Relaxed point defects in CuBi2AgBa4 (P4/mmm)

Each is one defect in a periodic cell, named by the atoms that it adds and removes. Nearby atoms may have rearranged, and its site needn't be the most stable one. Unless it was free, the lattice is the bulk crystal's, which may come from another functional.

One Ag vacancy (Ag7Ba32Bi16Cu8), relaxed in r2SCAN+rVV10:
63
Lattice="0 11.7473 -8.3064 11.7473 11.7473 -16.6127 0 -23.4945 0" pbc="T T T"
Cu 11.739 11.739 -24.906
Cu 11.739 17.629 -24.906
Ba 11.675 2.937 -22.913
Ba 11.746 8.805 -22.855
Ba 11.746 20.563 -22.855
Ag 8.827 14.684 -20.766
Ba 8.805 -5.872 -18.676
Ba 11.746 -2.931 -18.676
Ba 8.816 -0.001 -18.676
Ba 8.816 5.875 -18.676
Ba 11.746 8.805 -18.676
Ba 8.805 11.746 -18.676
Ba 11.675 2.937 -18.619
Cu 5.882 -5.865 -16.599
Cu 11.739 -5.865 -16.626
Bi 8.81 -2.937 -16.613
Bi 8.81 2.937 -16.613
Bi 8.81 8.81 -16.613
Cu 5.882 11.739 -16.599
Cu 11.739 11.739 -16.626
Bi 8.81 14.684 -16.613
Ba 5.946 2.937 -14.607
Ba 5.867 14.684 -14.555
Ba 8.816 -5.872 -14.549
Ba 5.875 -2.931 -14.549
Ba 8.805 -0.001 -14.549
Ba 8.805 5.875 -14.549
Ba 5.875 8.805 -14.549
Ba 8.816 11.746 -14.549
Ag 8.794 -8.81 -12.46
Bi 5.874 -5.873 -12.46
Ag 8.81 -2.937 -12.46
Bi 5.821 0.052 -12.46
Bi 5.821 5.821 -12.46
Ag 8.81 8.81 -12.46
Bi 5.874 11.747 -12.46
Ba 5.875 -14.69 -10.37
Ba 2.937 -11.74 -10.364
Ba 5.867 -8.81 -10.364
Ba 2.937 -5.881 -10.364
Ba 5.875 -2.931 -10.37
Ba 2.937 -0.072 -10.312
Ba 5.946 2.937 -10.312
Ba 2.937 5.946 -10.312
Bi 2.937 2.937 -8.378
Cu 5.882 -11.755 -8.32
Cu 5.882 -5.865 -8.32
Bi 2.937 -2.937 -8.306
Bi 2.937 8.81 -8.306
Bi 2.937 -8.81 -8.235
Ba 2.937 -11.82 -6.3
Ba 2.937 -5.801 -6.3
Ba 2.937 0.007 -6.249
Ba 0.007 2.937 -6.249
Ba 2.937 5.867 -6.249
Ag 2.937 -14.701 -4.153
Bi 0.052 -11.695 -4.153
Bi 0.052 -5.926 -4.153
Ag 2.937 -2.92 -4.153
Bi -0.001 -0.001 -4.153
Ag 2.937 2.937 -4.153
Bi -0.001 5.874 -4.153
Ba 0.007 -20.558 -2.058
